Relaxed structures from a DFT study of an adlayer of CH3O on Ni/Si-terminated NiSi(111)

They can include metastable forms and reference structures, such as a clean host or a free molecule. Learned potentials proposed many of the starting structures, and made any amorphous part.

A slab (C13H39Ni42O13Si48), relaxed in rev-vdW-DF2 with the first 51 atoms held:
155
Lattice="12.2077 0 0 -3.6401 9.4845 0 0 0 25" pbc="T T F"
Si 10.925 0.632 6
Si 5.643 3.794 6
Si 0.36 6.955 6
Ni 10.224 2.833 6.214
Ni 4.942 5.995 6.214
Ni -0.341 9.156 6.214
Si 5.426 0.475 6.349
Si 0.144 3.637 6.349
Si 7.069 6.798 6.349
Si 1.746 1.488 6.425
Si 8.671 4.65 6.425
Si 3.389 7.811 6.425
Ni 3.874 2.291 6.56
Ni -1.409 5.453 6.56
Ni 5.516 8.614 6.56
Si 8.455 1.331 6.774
Si 3.172 4.492 6.774
Si -2.11 7.654 6.774
Ni 6.365 2.25 7.511
Ni 1.083 5.412 7.511
Ni 8.008 8.573 7.511
Ni -0.119 1.743 7.78
Ni 6.806 4.905 7.78
Ni 1.523 8.066 7.78
Si 9.998 2.662 8.517
Si 4.716 5.824 8.517
Si -0.567 8.985 8.517
Ni 2.372 1.702 8.731
Ni 9.297 4.863 8.731
Ni 4.015 8.025 8.731
Si 6.102 0.357 8.942
Si 4.499 2.505 8.866
Si 0.82 3.518 8.942
Si -0.783 5.667 8.866
Si 7.745 6.68 8.942
Si 6.142 8.828 8.866
Ni 8.229 1.16 9.077
Ni 2.947 4.321 9.077
Ni -2.336 7.483 9.077
Si 0.603 0.2 9.291
Si 7.528 3.361 9.291
Si 2.246 6.522 9.291
Ni 10.721 1.119 10.028
Ni 5.438 4.28 10.028
Ni 0.156 7.441 10.028
Ni 4.236 0.612 10.296
Ni -1.046 3.773 10.296
Ni 5.879 6.934 10.296
Si 2.147 1.531 11.033
Si 9.072 4.692 11.033
Si 3.789 7.854 11.033
Ni 6.755 0.57 11.251
Ni 8.388 6.935 11.251
Si 5.235 2.378 11.444
Ni 1.441 3.741 11.369
Si -0.087 5.55 11.446
Si 6.811 8.732 11.369
Si 3.582 4.512 11.476
Si -1.651 7.632 11.527
Ni -3.205 9.474 11.526
Si 8.902 1.446 11.591
Ni 7.371 3.175 11.556
Ni 2.058 6.336 11.635
Si -0.358 2.202 11.691
Si 6.668 5.358 11.733
Si 1.301 8.549 11.702
Ni 2.767 0.01 12.601
Ni -2.01 5.589 12.705
Ni 4.559 6.207 12.711
Ni 3.393 2.55 12.82
Ni 4.984 8.747 12.859
Si 6.492 0.041 13.51
Ni 9.113 2.983 13.546
Ni 7.533 8.852 13.5
Ni 5.977 2.3 13.619
Si 1.314 3.134 13.645
Ni 0.377 5.625 13.665
Si 8.52 6.793 13.668
Ni 0.89 8.116 13.822
Ni -0.664 1.974 13.855
Ni 6.995 4.946 13.865
Si 0.961 0.382 13.967
Si 4.709 4.193 13.976
Si 2.894 7.074 13.989
Si 4.173 0.864 14.223
Si 9.549 0.856 14.191
Si 6.097 7.151 14.232
Si -1.309 4.118 14.364
O 1.684 4.457 14.708
Si -0.708 7.055 15.047
O -2.489 7.064 15.165
O 1.363 0.245 15.611
Si 8.195 3.112 15.594
O 4.485 4.468 15.605
O 3.259 6.924 15.622
O 6.757 2.225 15.729
O 9.276 0.418 15.797
O 3.963 1.18 15.84
O 7.629 4.675 15.92
O 6.099 7.133 15.883
O -1.319 4.583 15.999
H 6.163 0.304 16.076
H 0.251 1.909 16.143
C 1.58 4.614 16.125
H 0.845 5.385 16.337
H 8.036 7.224 16.337
H 1.542 7.767 16.412
H 7.491 9.235 16.433
C 1.05 1.26 16.536
H 2.549 4.947 16.475
C 9.115 7.142 16.485
C 6.649 1.122 16.615
H 1.291 3.677 16.604
C 10.344 0.46 16.722
H 1.929 1.887 16.724
H 3.413 3.089 16.727
O -0.416 7.159 16.68
C 2.527 7.415 16.723
H 10.759 1.467 16.771
C 4.306 3.712 16.784
H 7.636 0.781 16.93
O 8.941 2.761 17.045
H 5.163 3.062 16.963
H 9.352 6.212 17.007
H -2.707 8.02 17.009
C 3.795 0.525 17.07
H 6.05 5.285 17.068
C 5.442 7.372 17.096
H 4.892 8.313 17.057
H -0.77 9.435 17.07
C 7.023 4.842 17.207
H 3.067 8.227 17.224
C -1.084 4.159 17.322
H 4.745 6.561 17.338
H 0.98 9.328 17.3
H -0.944 3.075 17.405
H 0.719 0.811 17.491
H 6.042 1.395 17.491
H 2.393 6.613 17.47
H 4.196 4.415 17.63
H 9.964 0.202 17.722
H 6.892 3.882 17.716
H -0.191 4.651 17.727
H 7.65 5.493 17.837
H 3.756 1.292 17.867
H 6.205 7.433 17.893
H 10.273 4.447 17.951
C -0.529 7.119 18.077
C 8.746 2.604 18.423
H -1.381 6.516 18.42
H 0.395 6.694 18.508
H -0.651 8.136 18.484
H 7.841 2.023 18.666
H 9.613 2.069 18.85
H 8.67 3.575 18.946

A slab (C13H39Ni42O13Si48), relaxed in rev-vdW-DF2 with the first 51 atoms held:
155
Lattice="12.2077 0 0 -3.6401 9.4845 0 0 0 25" pbc="T T F"
Si 10.925 0.632 6
Si 5.643 3.794 6
Si 0.36 6.955 6
Ni 10.224 2.833 6.214
Ni 4.942 5.995 6.214
Ni -0.341 9.156 6.214
Si 5.426 0.475 6.349
Si 0.144 3.637 6.349
Si 7.069 6.798 6.349
Si 1.746 1.488 6.425
Si 8.671 4.65 6.425
Si 3.389 7.811 6.425
Ni 3.874 2.291 6.56
Ni -1.409 5.453 6.56
Ni 5.516 8.614 6.56
Si 8.455 1.331 6.774
Si 3.172 4.492 6.774
Si -2.11 7.654 6.774
Ni 6.365 2.25 7.511
Ni 1.083 5.412 7.511
Ni 8.008 8.573 7.511
Ni -0.119 1.743 7.78
Ni 6.806 4.905 7.78
Ni 1.523 8.066 7.78
Si 9.998 2.662 8.517
Si 4.716 5.824 8.517
Si -0.567 8.985 8.517
Ni 2.372 1.702 8.731
Ni 9.297 4.863 8.731
Ni 4.015 8.025 8.731
Si 6.102 0.357 8.942
Si 4.499 2.505 8.866
Si 0.82 3.518 8.942
Si -0.783 5.667 8.866
Si 7.745 6.68 8.942
Si 6.142 8.828 8.866
Ni 8.229 1.16 9.077
Ni 2.947 4.321 9.077
Ni -2.336 7.483 9.077
Si 0.603 0.2 9.291
Si 7.528 3.361 9.291
Si 2.246 6.522 9.291
Ni 10.721 1.119 10.028
Ni 5.438 4.28 10.028
Ni 0.156 7.441 10.028
Ni 4.236 0.612 10.296
Ni -1.046 3.773 10.296
Ni 5.879 6.934 10.296
Si 2.147 1.531 11.033
Si 9.072 4.692 11.033
Si 3.789 7.854 11.033
Ni 6.744 0.598 11.243
Ni 8.393 6.931 11.182
Ni 1.458 3.754 11.258
Si 6.837 8.723 11.361
Si 5.189 2.39 11.47
Si 3.588 4.556 11.515
Si -0.084 5.554 11.471
Si -1.65 7.615 11.548
Ni -3.189 9.452 11.505
Si 8.896 1.452 11.555
Ni 7.355 3.187 11.561
Ni 2.059 6.348 11.6
Si -0.304 2.199 11.651
Si 1.293 8.537 11.705
Si 6.644 5.372 11.752
Ni 2.795 0.005 12.593
Ni -1.984 5.54 12.752
Ni 5.025 8.739 12.796
Ni 3.366 2.588 12.903
Ni 4.491 6.208 12.91
Ni 9.149 2.984 13.498
Si 1.158 3.156 13.487
Si 8.382 6.662 13.471
Ni 7.575 8.795 13.492
Si 2.92 9.427 13.465
Ni 5.982 2.244 13.612
Ni 0.506 5.469 13.669
Ni -0.707 1.869 13.764
Ni 1.099 8.037 13.836
Ni 6.893 4.888 13.875
Si 1.003 0.368 14.011
Si 9.511 0.825 14.106
Si 4.685 4.148 14.084
Si 4.198 0.786 14.195
Si 6.073 7.187 14.294
Si -1.218 4.061 14.383
Si 2.921 6.79 14.498
O 1.998 5.426 15.008
Si -0.314 7.049 15.253
O -1.937 7.361 15.329
O 6.784 2.067 15.624
Si 8.195 3.02 15.555
O 1.335 0.445 15.661
O 4.539 4.409 15.74
O 9.371 0.48 15.755
O 3.98 1.12 15.818
H 2.339 3.585 15.827
O 7.619 4.588 15.826
O 6.334 7.224 15.926
H 6.225 0.109 15.958
O -1.314 4.402 16.029
O 3.584 7.315 15.951
C 1.935 4.556 16.125
H 11.02 1.641 16.164
H 0.577 2.298 16.216
H 8.432 7.349 16.205
H 7.648 9.372 16.267
H 0.887 4.451 16.384
C 10.569 0.69 16.476
C 6.674 0.946 16.504
C -2.727 7.227 16.501
C 1.15 1.454 16.619
H 7.664 0.625 16.826
O 0.098 6.691 16.832
C 3.857 0.256 16.921
C 4.545 3.657 16.942
H 9.62 6.225 16.924
H 1.005 8.98 16.929
H -0.758 9.237 16.908
H 2.119 1.843 16.956
H 3.702 2.963 16.995
H 5.464 3.076 17.031
H 2.49 4.956 16.976
H 6.16 5.33 17.041
O 8.864 2.732 17.06
C 7.172 4.962 17.134
H 1.935 7.2 17.2
C 3.017 7.314 17.247
C 5.934 7.607 17.213
H -2.472 8 17.245
H 5.292 8.487 17.185
H 6.046 1.206 17.366
C -1.11 4.041 17.378
H 0.623 1.037 17.497
H -1.082 2.957 17.526
H 7.82 5.743 17.545
H 10.36 0.734 17.553
H 5.399 6.798 17.725
H 3.936 0.856 17.846
H 7.18 4.111 17.816
H 4.476 4.363 17.787
H -0.174 4.474 17.755
H 6.84 7.831 17.803
H 3.266 8.256 17.763
H 3.431 6.492 17.856
H 10.27 4.442 17.982
C -0.163 6.898 18.202
C 8.534 2.332 18.359
H 8.811 1.278 18.546
H -1.155 6.533 18.5
H -0.094 7.963 18.474
H 7.46 2.423 18.594
H 0.597 6.351 18.787
H 9.091 2.959 19.082

A slab (C13H39Ni42O13Si48), relaxed in rev-vdW-DF2 with the first 51 atoms held:
155
Lattice="12.2077 0 0 -3.6401 9.4845 0 0 0 25" pbc="T T F"
Si 10.925 0.632 6
Si 5.643 3.794 6
Si 0.36 6.955 6
Ni 10.224 2.833 6.214
Ni 4.942 5.995 6.214
Ni -0.341 9.156 6.214
Si 5.426 0.475 6.349
Si 0.144 3.637 6.349
Si 7.069 6.798 6.349
Si 1.746 1.488 6.425
Si 8.671 4.65 6.425
Si 3.389 7.811 6.425
Ni 3.874 2.291 6.56
Ni -1.409 5.453 6.56
Ni 5.516 8.614 6.56
Si 8.455 1.331 6.774
Si 3.172 4.492 6.774
Si -2.11 7.654 6.774
Ni 6.365 2.25 7.511
Ni 1.083 5.412 7.511
Ni 8.008 8.573 7.511
Ni -0.119 1.743 7.78
Ni 6.806 4.905 7.78
Ni 1.523 8.066 7.78
Si 9.998 2.662 8.517
Si 4.716 5.824 8.517
Si -0.567 8.985 8.517
Ni 2.372 1.702 8.731
Ni 9.297 4.863 8.731
Ni 4.015 8.025 8.731
Si 6.102 0.357 8.942
Si 4.499 2.505 8.866
Si 0.82 3.518 8.942
Si -0.783 5.667 8.866
Si 7.745 6.68 8.942
Si 6.142 8.828 8.866
Ni 8.229 1.16 9.077
Ni 2.947 4.321 9.077
Ni -2.336 7.483 9.077
Si 0.603 0.2 9.291
Si 7.528 3.361 9.291
Si 2.246 6.522 9.291
Ni 10.721 1.119 10.028
Ni 5.438 4.28 10.028
Ni 0.156 7.441 10.028
Ni 4.236 0.612 10.296
Ni -1.046 3.773 10.296
Ni 5.879 6.934 10.296
Si 2.147 1.531 11.033
Si 9.072 4.692 11.033
Si 3.789 7.854 11.033
Ni 8.384 6.935 11.235
Ni 6.763 0.572 11.285
Si 5.25 2.373 11.407
Ni 1.453 3.745 11.363
Si -0.123 5.553 11.423
Si 6.805 8.728 11.371
Ni 7.381 3.182 11.539
Si 3.588 4.525 11.483
Ni -3.201 9.438 11.514
Si 8.918 1.459 11.626
Ni 2.034 6.345 11.649
Si -1.635 7.661 11.57
Si -0.302 2.171 11.667
Si 6.68 5.366 11.743
Si 1.292 8.562 11.72
Ni 2.76 0.07 12.646
Ni -2.086 5.633 12.705
Ni 4.571 6.215 12.697
Ni 3.481 2.562 12.781
Ni 4.974 8.748 12.859
Ni 7.488 8.915 13.512
Si 6.523 0.056 13.577
Ni 6.045 2.318 13.553
Ni 8.992 3.007 13.618
Si 0.933 3.466 13.592
Ni 0.339 5.752 13.616
Si 8.539 6.907 13.683
Ni 11.384 1.99 13.797
Ni 0.88 8.132 13.84
Si 0.906 0.527 13.939
Ni 7.132 4.962 13.866
Si 4.864 4.229 13.973
Si 2.877 7.068 13.954
Si 4.242 0.887 14.248
Si 9.437 0.867 14.238
Si 6.099 7.158 14.221
Si -1.343 4.198 14.33
O 2.018 3.44 14.888
Si -0.716 7.126 15.119
O -2.491 7.197 15.176
O 1.37 0.404 15.565
O 4.649 4.51 15.593
O 3.251 6.942 15.594
Si 8.214 3.128 15.746
H 0.945 5.046 15.677
O 9.204 0.479 15.856
O 4.091 1.221 15.862
C 1.804 4.399 15.921
O -1.442 4.717 15.949
O 6.096 7.172 15.871
O 6.829 2.233 16.032
O 7.676 4.71 16.01
H 2.681 5.033 15.99
H 0.242 2.041 16.145
H 8.021 7.303 16.338
H 1.606 7.977 16.298
H 6.355 0.274 16.361
H 7.433 9.259 16.411
C 1.012 1.361 16.538
C 9.101 7.271 16.492
C 10.311 0.49 16.742
H 3.569 3.113 16.676
O -0.429 7.199 16.741
C 2.416 7.335 16.658
H 10.74 1.49 16.795
H 1.883 1.962 16.816
C 4.406 3.799 16.794
C 6.735 1.139 16.918
H 1.616 3.885 16.873
H 2.86 0.037 16.999
H 9.374 6.361 17.029
H -2.758 8.173 17.002
H 4.797 8.317 16.983
C 3.8 0.582 17.074
O 9.098 2.868 17.141
H 5.284 3.215 17.071
H 1.963 6.455 17.143
C 5.385 7.399 17.058
C -0.944 4.347 17.216
H 6.151 5.386 17.205
H 7.707 0.865 17.337
H -0.714 3.277 17.285
C 7.127 4.939 17.313
H 4.717 6.56 17.284
H 0.622 0.851 17.439
H 2.999 7.875 17.418
H 0.946 9.364 17.372
H -0.042 4.923 17.452
H 4.174 4.534 17.584
H 9.958 0.217 17.749
H 6.039 1.382 17.737
H 3.721 1.352 17.864
H 7.006 4.002 17.868
H 7.783 5.605 17.894
H 6.119 7.502 17.877
H -1.703 4.581 17.972
C -0.591 7.265 18.133
H -0.886 8.278 18.449
C 8.93 2.759 18.528
H -1.353 6.565 18.501
H 0.37 7.02 18.619
H 7.97 2.3 18.82
H 9.742 2.131 18.939
H 8.989 3.745 19.025

A slab (C13H39Ni42O13Si48), relaxed in rev-vdW-DF2 with the first 51 atoms held:
155
Lattice="12.2077 0 0 -3.6401 9.4845 0 0 0 25" pbc="T T F"
Si 10.925 0.632 6
Si 5.643 3.794 6
Si 0.36 6.955 6
Ni 10.224 2.833 6.214
Ni 4.942 5.995 6.214
Ni -0.341 9.156 6.214
Si 5.426 0.475 6.349
Si 0.144 3.637 6.349
Si 7.069 6.798 6.349
Si 1.746 1.488 6.425
Si 8.671 4.65 6.425
Si 3.389 7.811 6.425
Ni 3.874 2.291 6.56
Ni -1.409 5.453 6.56
Ni 5.516 8.614 6.56
Si 8.455 1.331 6.774
Si 3.172 4.492 6.774
Si -2.11 7.654 6.774
Ni 6.365 2.25 7.511
Ni 1.083 5.412 7.511
Ni 8.008 8.573 7.511
Ni -0.119 1.743 7.78
Ni 6.806 4.905 7.78
Ni 1.523 8.066 7.78
Si 9.998 2.662 8.517
Si 4.716 5.824 8.517
Si -0.567 8.985 8.517
Ni 2.372 1.702 8.731
Ni 9.297 4.863 8.731
Ni 4.015 8.025 8.731
Si 6.102 0.357 8.942
Si 4.499 2.505 8.866
Si 0.82 3.518 8.942
Si -0.783 5.667 8.866
Si 7.745 6.68 8.942
Si 6.142 8.828 8.866
Ni 8.229 1.16 9.077
Ni 2.947 4.321 9.077
Ni -2.336 7.483 9.077
Si 0.603 0.2 9.291
Si 7.528 3.361 9.291
Si 2.246 6.522 9.291
Ni 10.721 1.119 10.028
Ni 5.438 4.28 10.028
Ni 0.156 7.441 10.028
Ni 4.236 0.612 10.296
Ni -1.046 3.773 10.296
Ni 5.879 6.934 10.296
Si 2.147 1.531 11.033
Si 9.072 4.692 11.033
Si 3.789 7.854 11.033
Ni 8.383 6.935 11.236
Ni 6.763 0.572 11.286
Si 5.25 2.373 11.407
Ni 1.454 3.745 11.362
Si -0.123 5.552 11.423
Si 6.804 8.728 11.372
Ni 7.381 3.181 11.539
Si 3.587 4.525 11.483
Ni -3.202 9.438 11.514
Si 8.918 1.458 11.629
Si -1.636 7.66 11.571
Si -0.302 2.17 11.666
Si 6.68 5.366 11.744
Ni 2.034 6.346 11.651
Si 1.292 8.563 11.72
Ni 2.76 0.07 12.646
Ni -2.087 5.631 12.706
Ni 4.572 6.214 12.697
Ni 3.484 2.562 12.782
Ni 4.974 8.744 12.861
Ni 7.488 8.911 13.512
Si 6.525 0.056 13.578
Ni 6.047 2.317 13.552
Ni 8.987 3.001 13.623
Si 0.928 3.463 13.587
Ni 0.337 5.748 13.617
Si 8.54 6.904 13.685
Ni 11.381 1.985 13.795
Ni 0.88 8.127 13.839
Si 0.904 0.523 13.939
Ni 7.135 4.958 13.866
Si 4.867 4.228 13.972
Si 2.88 7.071 13.954
Si 4.244 0.884 14.247
Si 9.437 0.862 14.242
Si 6.1 7.153 14.223
Si -1.347 4.193 14.332
O 2.015 3.432 14.881
Si -0.713 7.125 15.121
O -2.488 7.193 15.179
O 1.367 0.4 15.565
O 4.649 4.509 15.592
O 3.253 6.941 15.594
H 0.941 5.036 15.674
Si 8.212 3.121 15.754
O 9.204 0.472 15.859
O 4.091 1.216 15.862
C 1.803 4.393 15.913
O 6.097 7.167 15.874
O 6.827 2.228 16.043
O -1.444 4.706 15.952
O 7.674 4.703 16.016
H 2.679 5.028 15.977
H 0.239 2.036 16.146
H 8.024 7.294 16.34
H 1.607 7.97 16.303
H 6.359 0.266 16.366
H 7.429 9.248 16.42
C 1.01 1.357 16.539
C 9.104 7.264 16.494
C 10.308 0.482 16.748
H 3.571 3.109 16.672
O -0.428 7.188 16.742
C 2.416 7.327 16.66
H 10.74 1.481 16.799
H 1.88 1.959 16.814
C 4.406 3.796 16.792
C 6.736 1.13 16.926
H 1.621 3.88 16.867
H 2.858 0.031 16.996
H 9.379 6.354 17.031
H -2.758 8.167 17.005
H 4.796 8.31 16.985
C 3.798 0.576 17.073
O 9.099 2.86 17.146
H 5.285 3.215 17.07
H 1.963 6.443 17.139
C 5.384 7.394 17.06
C -0.943 4.34 17.219
H 6.153 5.384 17.214
H 7.707 0.859 17.346
H -0.713 3.27 17.291
C 7.128 4.934 17.32
H 4.718 6.553 17.287
H 0.624 0.847 17.441
H 2.997 7.862 17.425
H 0.943 9.358 17.372
H -0.039 4.915 17.451
H 4.169 4.531 17.583
H 6.037 1.37 17.745
H 9.953 0.214 17.754
H 3.716 1.345 17.863
H 7.007 3.998 17.875
H 7.787 5.6 17.899
H 6.117 7.497 17.88
H -1.7 4.576 17.976
C -0.585 7.261 18.135
H -0.89 8.272 18.447
C 8.932 2.755 18.533
H -1.338 6.554 18.509
H 0.38 7.028 18.618
H 7.975 2.292 18.827
H 9.748 2.134 18.946
H 8.985 3.743 19.027

A slab (C14H42Ni42O14Si48), relaxed in rev-vdW-DF2 with the first 51 atoms held:
160
Lattice="12.2077 0 0 -3.6401 9.4845 0 0 0 25" pbc="T T F"
Si 10.925 0.632 6
Si 5.643 3.794 6
Si 0.36 6.955 6
Ni 10.224 2.833 6.214
Ni 4.942 5.995 6.214
Ni -0.341 9.156 6.214
Si 5.426 0.475 6.349
Si 0.144 3.637 6.349
Si 7.069 6.798 6.349
Si 1.746 1.488 6.425
Si 8.671 4.65 6.425
Si 3.389 7.811 6.425
Ni 3.874 2.291 6.56
Ni -1.409 5.453 6.56
Ni 5.516 8.614 6.56
Si 8.455 1.331 6.774
Si 3.172 4.492 6.774
Si -2.11 7.654 6.774
Ni 6.365 2.25 7.511
Ni 1.083 5.412 7.511
Ni 8.008 8.573 7.511
Ni -0.119 1.743 7.78
Ni 6.806 4.905 7.78
Ni 1.523 8.066 7.78
Si 9.998 2.662 8.517
Si 4.716 5.824 8.517
Si -0.567 8.985 8.517
Ni 2.372 1.702 8.731
Ni 9.297 4.863 8.731
Ni 4.015 8.025 8.731
Si 6.102 0.357 8.942
Si 4.499 2.505 8.866
Si 0.82 3.518 8.942
Si -0.783 5.667 8.866
Si 7.745 6.68 8.942
Si 6.142 8.828 8.866
Ni 8.229 1.16 9.077
Ni 2.947 4.321 9.077
Ni -2.336 7.483 9.077
Si 0.603 0.2 9.291
Si 7.528 3.361 9.291
Si 2.246 6.522 9.291
Ni 10.721 1.119 10.028
Ni 5.438 4.28 10.028
Ni 0.156 7.441 10.028
Ni 4.236 0.612 10.296
Ni -1.046 3.773 10.296
Ni 5.879 6.934 10.296
Si 2.147 1.531 11.033
Si 9.072 4.692 11.033
Si 3.789 7.854 11.033
Ni 1.459 3.739 11.167
Ni 6.722 0.543 11.333
Ni 8.325 6.858 11.332
Si -0.144 5.56 11.411
Si 6.754 8.742 11.394
Si 3.626 4.457 11.494
Ni 2.043 6.292 11.496
Si -1.707 7.622 11.488
Ni 0.368 0.011 11.644
Si 8.868 1.393 11.563
Si 5.227 2.385 11.591
Ni 7.333 3.149 11.555
Si -0.331 2.223 11.76
Si 6.543 5.32 11.788
Si 1.265 8.523 11.758
Ni 4.45 6.327 12.493
Ni -0.827 9.454 12.523
Ni 9.869 3.173 12.562
Ni 3.296 2.531 12.758
Ni 4.95 8.931 12.937
Ni -1.926 5.779 12.961
Si 1.258 3.333 13.42
Ni 0.653 5.52 13.467
Ni 7.434 8.422 13.503
Si 8.16 6.266 13.626
Si 2.83 9.476 13.624
Ni 5.783 4.688 13.842
Si 2.667 6.562 13.781
Ni -0.61 1.847 13.922
Ni 1.033 8.106 13.908
Si -2.635 9.197 13.924
Ni 5.738 2.159 13.988
Si 5.71 7.127 14.22
Si 3.951 0.877 14.273
Si -0.962 4.136 14.268
Si 9.719 0.659 14.56
O 7.665 5.009 14.73
Si -1.769 7.177 14.838
O 0.793 0.913 15.182
H 9.04 3.715 15.249
O 8.442 1.78 15.442
O 3.138 5.861 15.373
O -0.15 7.383 15.417
Si 4.293 4.412 15.49
O 3.034 3.321 15.596
O 5.319 7.12 15.83
O 3.521 0.637 15.863
Si 6.752 1.67 15.91
C 9.184 2.892 15.946
O -1.021 4.676 15.905
H 10.227 2.586 15.951
H 1.4 4.521 16.035
O 10.181 0.168 16.136
H 1.163 2.776 16.118
C 7.611 5.351 16.123
H 7.526 6.427 16.22
C 1.867 3.579 16.345
O -2.583 7.099 16.308
H 2.655 7.644 16.265
C 0.69 0.462 16.537
H 6.764 4.833 16.571
H 8.548 5.054 16.598
C 2.788 6.599 16.557
H 8.516 9.154 16.624
O 6.658 0.184 16.72
C 0.057 7.68 16.8
H 1.669 0.1 16.853
H 0.983 8.241 16.892
H 8.867 3.139 16.956
H 1.879 6.168 16.982
C 3.755 1.24 17.107
H 4.554 1.988 17.07
O 4.717 4.641 17.098
C 5.747 7.362 17.142
H 0.404 1.313 17.171
O 6.663 2.728 17.195
H -0.491 3.133 17.225
C -0.821 4.183 17.207
H 6.766 7.755 17.181
H -0.748 8.294 17.198
H 3.6 6.522 17.275
C 10.013 0.672 17.436
H 2.058 3.599 17.432
H 0.107 6.745 17.374
H 2.844 1.727 17.48
H 10.578 1.598 17.61
H 5.071 8.092 17.603
H 8.959 0.868 17.664
H -0.049 4.777 17.725
H 5.706 6.424 17.712
C -2.631 6.99 17.701
H 4.028 0.464 17.839
H 10.458 4.253 17.799
H 8.605 6.564 18.009
H -1.838 6.353 18.116
C 2.927 9.466 18.122
H -2.551 7.985 18.179
H 6.749 9.422 18.168
H 2.487 8.474 18.311
C 4.25 4.377 18.394
C 7.188 2.971 18.479
H 7.554 0.001 18.612
H 5.93 0.733 18.609
H 4.163 3.298 18.598
H 7.492 4.032 18.551
H 3.267 4.842 18.595
H 8.063 2.345 18.724
H 4.969 4.801 19.119
H 6.419 2.79 19.247

A slab (C14H42Ni42O14Si48), relaxed in rev-vdW-DF2 with the first 51 atoms held:
160
Lattice="12.2077 0 0 -3.6401 9.4845 0 0 0 25" pbc="T T F"
Si 10.925 0.632 6
Si 5.643 3.794 6
Si 0.36 6.955 6
Ni 10.224 2.833 6.214
Ni 4.942 5.995 6.214
Ni -0.341 9.156 6.214
Si 5.426 0.475 6.349
Si 0.144 3.637 6.349
Si 7.069 6.798 6.349
Si 1.746 1.488 6.425
Si 8.671 4.65 6.425
Si 3.389 7.811 6.425
Ni 3.874 2.291 6.56
Ni -1.409 5.453 6.56
Ni 5.516 8.614 6.56
Si 8.455 1.331 6.774
Si 3.172 4.492 6.774
Si -2.11 7.654 6.774
Ni 6.365 2.25 7.511
Ni 1.083 5.412 7.511
Ni 8.008 8.573 7.511
Ni -0.119 1.743 7.78
Ni 6.806 4.905 7.78
Ni 1.523 8.066 7.78
Si 9.998 2.662 8.517
Si 4.716 5.824 8.517
Si -0.567 8.985 8.517
Ni 2.372 1.702 8.731
Ni 9.297 4.863 8.731
Ni 4.015 8.025 8.731
Si 6.102 0.357 8.942
Si 4.499 2.505 8.866
Si 0.82 3.518 8.942
Si -0.783 5.667 8.866
Si 7.745 6.68 8.942
Si 6.142 8.828 8.866
Ni 8.229 1.16 9.077
Ni 2.947 4.321 9.077
Ni -2.336 7.483 9.077
Si 0.603 0.2 9.291
Si 7.528 3.361 9.291
Si 2.246 6.522 9.291
Ni 10.721 1.119 10.028
Ni 5.438 4.28 10.028
Ni 0.156 7.441 10.028
Ni 4.236 0.612 10.296
Ni -1.046 3.773 10.296
Ni 5.879 6.934 10.296
Si 2.147 1.531 11.033
Si 9.072 4.692 11.033
Si 3.789 7.854 11.033
Ni 1.403 3.777 11.17
Ni 6.698 0.583 11.309
Ni 8.386 6.872 11.269
Si 6.941 8.695 11.31
Si 8.856 1.397 11.507
Ni 7.309 3.155 11.536
Si -0.121 5.551 11.512
Ni -3.138 9.474 11.501
Si 5.161 2.4 11.624
Si 3.598 4.451 11.574
Ni 2.046 6.305 11.556
Si -1.658 7.59 11.625
Si -0.248 2.215 11.68
Si 6.628 5.351 11.777
Si 1.172 8.518 11.78
Ni 10.011 3.057 12.57
Ni 4.546 6.299 12.567
Ni 5.136 8.812 12.69
Ni -0.868 9.483 12.692
Ni 2.94 2.566 12.764
Ni -1.992 5.615 12.899
Ni 7.826 8.615 13.411
Si 3.068 9.401 13.465
Ni 0.465 1.635 13.648
Si 10.275 1.03 13.679
Ni 4.879 3.461 13.802
Ni 0.507 5.885 13.777
Si 2.617 6.733 13.773
Si 1.56 3.83 13.913
Ni 6.604 5.22 13.973
Ni 1.098 8.465 13.988
Si 8.508 6.584 14.243
Si 6.025 7.366 14.232
Si 3.935 1.266 14.302
Si -0.85 3.998 14.292
Si -2.195 8.648 14.371
O 7.071 1.121 14.831
O 7.723 3.745 14.828
Si 6.411 2.734 15.099
O 9.71 1.076 15.255
O 3.357 6.221 15.395
Si 4.013 4.55 15.493
Si -0.547 7.158 15.463
O 1.005 0.266 15.6
H 9.434 4.555 15.629
H 3.966 8.822 15.623
O 2.419 3.881 15.747
H 9.193 2.784 15.845
O 5.58 7.733 15.803
O 3.396 1.353 15.873
O -0.713 3.361 15.867
C 8.719 3.763 15.851
C 7.21 0.279 15.999
O 8.657 6.579 15.965
H 7.156 9.098 16.233
C 10.521 0.667 16.334
H 11.428 1.258 16.345
H 1.545 6.041 16.39
H 2.33 7.63 16.437
H 6.23 0.148 16.472
H 6.799 5.831 16.541
C 2.502 6.561 16.504
O 0.258 8.25 16.575
H 7.94 0.719 16.674
O 6.332 2.651 16.745
O -0.971 6.031 16.66
H 8.257 3.978 16.813
H 1.33 2.616 16.917
C 1.824 3.582 17.014
O 4.625 4.698 17.031
C 7.714 6.282 16.955
C -2.577 9.466 16.987
C 3.916 1.445 17.165
C -1.025 3.387 17.239
C 5.251 7.682 17.159
H -1.593 9.068 17.243
H 4.801 0.822 17.306
H 9.959 0.828 17.271
H 1.109 4.364 17.274
H 4.234 8.056 17.34
H -3.351 8.737 17.273
H 4.213 2.47 17.386
H 10.106 3.357 17.445
H 2.995 6.292 17.437
H 5.306 6.667 17.546
H 7.466 7.198 17.507
H 0.895 0.903 17.565
H -0.589 2.5 17.723
H -0.611 4.264 17.732
H 8.119 5.579 17.7
H 5.929 8.321 17.746
H 2.593 3.523 17.785
H 3.151 1.126 17.89
C -1.599 6.247 17.913
C 0.631 8.037 17.922
H 7.944 2.124 17.976
C 6.914 2.519 18.007
H -2.07 7.233 17.997
H 9.837 5.487 18.065
H 1.57 8.577 18.145
H 0.796 6.977 18.162
C 4.536 4.671 18.433
H 6.95 3.495 18.521
H 6.304 1.83 18.624
H -0.135 8.426 18.618
H -0.877 6.134 18.74
H 4.497 3.639 18.819
H 3.651 5.211 18.818
H 5.433 5.152 18.859
